Relaxed structures: Fm-3m Pt(111) on Fm-3m ZrO2(111)

7 cells of Pt(111) on 4 of ZrO2(111), with [3-1-2] along [10-1]; the film is strained by −2.4% and −2.4% in the plane and +3.4% along its normal. The learned potential PET-MAD placed the film on the substrate, for up to three pairs of terminations. DFT then relaxed up to 6 Å on each side of the interface, with the rest of the substrate held and the rest of the film rigid, and the same atoms of each slab alone.

The interface (O56Pt42Zr28), relaxed in r2SCAN+rVV10:
126
Lattice="7.1852 0 0 -3.5926 6.2226 0 0 0 48" pbc="T T F"
O 0.003 2.074 7.389
O 3.596 2.074 7.389
O -1.793 5.186 7.389
O 1.799 5.186 7.389
Zr 1.795 3.103 8.184
Zr 5.387 3.103 8.184
Zr -0.002 6.214 8.184
Zr 3.591 6.214 8.184
O 1.798 1.035 8.924
O 5.391 1.035 8.924
O 0.002 4.146 8.924
O 3.595 4.146 8.924
O -1.796 3.109 10.331
O 1.797 3.109 10.331
O -3.592 6.221 10.331
O 0.001 6.221 10.331
Zr 1.792 1.035 11.077
Zr 5.385 1.035 11.077
Zr -0.005 4.146 11.077
Zr 3.588 4.146 11.077
O 0.001 2.072 11.806
O 3.593 2.072 11.806
O -1.796 5.184 11.806
O 1.797 5.184 11.806
O 1.796 1.037 13.276
O 5.389 1.037 13.276
O 0 4.148 13.276
O 3.593 4.148 13.276
Zr 0 2.074 14.009
Zr 3.593 2.074 14.009
Zr -1.796 5.186 14.009
Zr 1.796 5.186 14.009
O 0 0 14.742
O 3.593 0 14.742
O -1.796 3.111 14.742
O 1.796 3.111 14.742
O 0 2.074 16.209
O 3.593 2.074 16.209
O -1.796 5.186 16.209
O 1.796 5.186 16.209
Zr 0 0 16.942
Zr 3.593 0 16.942
Zr -1.796 3.111 16.942
Zr 1.796 3.111 16.942
O 1.796 1.037 17.676
O 5.389 1.037 17.676
O 0 4.148 17.676
O 3.593 4.148 17.676
O 0 0 19.142
O 3.593 0 19.142
O -1.796 3.111 19.142
O 1.796 3.111 19.142
Zr 1.796 1.037 19.876
Zr 5.389 1.037 19.876
Zr 0 4.148 19.876
Zr 3.593 4.148 19.876
O 0 2.074 20.609
O 3.593 2.074 20.609
O -1.796 5.186 20.609
O 1.796 5.186 20.609
O 1.795 1.035 21.991
O 5.391 0.914 22.122
O 0.105 4.212 22.125
O 3.488 4.212 22.124
Zr -0.013 2.079 22.823
Zr 3.601 2.085 22.822
Zr -1.792 5.173 22.824
Zr 1.797 5.187 22.783
O 5.388 3.109 23.145
O 0.157 0.087 23.657
O 3.445 0.1 23.654
O 1.79 2.928 23.653
O 1.796 5.176 24.855
O -0.249 2.198 25.099
O 3.811 2.24 25.101
O -1.762 4.91 25.089
Zr 7.169 0.026 25.723
Zr 1.817 3.116 25.726
Zr -0.016 6.205 25.72
O 1.793 1.033 26.108
Zr 5.385 3.115 26.117
O 5.32 0.77 26.634
O 3.411 4.351 26.645
O 0.26 4.231 26.651
Pt 4.889 0.474 28.726
Pt 0.733 3.977 28.735
Pt 3.317 4.829 28.745
Pt 0.266 1.318 28.809
Pt 2.799 2.182 28.755
Pt 5.384 3.102 28.79
Pt -1.316 5.776 28.809
Pt 3.808 1.241 31.131
Pt 1.711 3.055 31.114
Pt 2.271 5.7 31.092
Pt 1.229 0.386 31.227
Pt -0.836 2.149 31.222
Pt 4.293 3.931 31.193
Pt -0.321 4.813 31.181
Pt 4.756 0.306 33.499
Pt 2.709 2.088 33.492
Pt 0.655 3.854 33.523
Pt 3.203 4.766 33.538
Pt 0.14 1.195 33.577
Pt 5.259 2.98 33.552
Pt -1.396 5.64 33.561
Pt 0.961 0.074 35.899
Pt 3.527 0.963 35.899
Pt 6.093 1.852 35.899
Pt 1.474 2.741 35.899
Pt 4.04 3.63 35.899
Pt -0.579 4.519 35.899
Pt 1.987 5.408 35.899
Pt 6.609 0.368 38.232
Pt 1.99 1.257 38.232
Pt 4.556 2.146 38.232
Pt -0.063 3.034 38.232
Pt 2.503 3.924 38.232
Pt -2.116 4.812 38.232
Pt 0.45 5.701 38.232
Pt 5.066 0.662 40.607
Pt 0.447 1.551 40.607
Pt 3.013 2.44 40.607
Pt -1.606 3.329 40.607
Pt 0.96 4.218 40.607
Pt 3.526 5.106 40.607
Pt -1.093 5.995 40.607

The strained slab of Fm-3m Pt(111) alone (Pt42), relaxed in r2SCAN+rVV10:
42
Lattice="7.1852 0 0 -3.5926 6.2226 0 0 0 25.6" pbc="T T F"
Pt 5.061 0.647 6.914
Pt 0.442 1.536 6.914
Pt 3.008 2.425 6.913
Pt -1.611 3.314 6.913
Pt 0.956 4.203 6.914
Pt 3.522 5.092 6.914
Pt -1.097 5.981 6.914
Pt 1.288 0.445 9.3
Pt 3.854 1.334 9.3
Pt -0.765 2.223 9.3
Pt 1.801 3.112 9.3
Pt 4.368 4.001 9.3
Pt -0.251 4.89 9.301
Pt 2.315 5.779 9.3
Pt 4.783 0.339 11.65
Pt 0.164 1.228 11.65
Pt 2.73 2.117 11.65
Pt 5.296 3.006 11.65
Pt 0.677 3.895 11.65
Pt 3.243 4.784 11.65
Pt -1.376 5.673 11.65
Pt 0.984 0.098 14.005
Pt 3.55 0.987 14.005
Pt -1.069 1.876 14.005
Pt 1.497 2.765 14.005
Pt 4.063 3.654 14.005
Pt -0.556 4.543 14.005
Pt 2.011 5.432 14.005
Pt 6.632 0.392 16.338
Pt 2.013 1.28 16.338
Pt 4.579 2.17 16.338
Pt -0.04 3.058 16.338
Pt 2.526 3.947 16.338
Pt -2.093 4.836 16.338
Pt 0.474 5.725 16.338
Pt 5.09 0.686 18.713
Pt 0.47 1.575 18.713
Pt 3.037 2.464 18.713
Pt -1.583 3.353 18.713
Pt 0.984 4.242 18.713
Pt 3.55 5.13 18.713
Pt -1.069 6.019 18.713
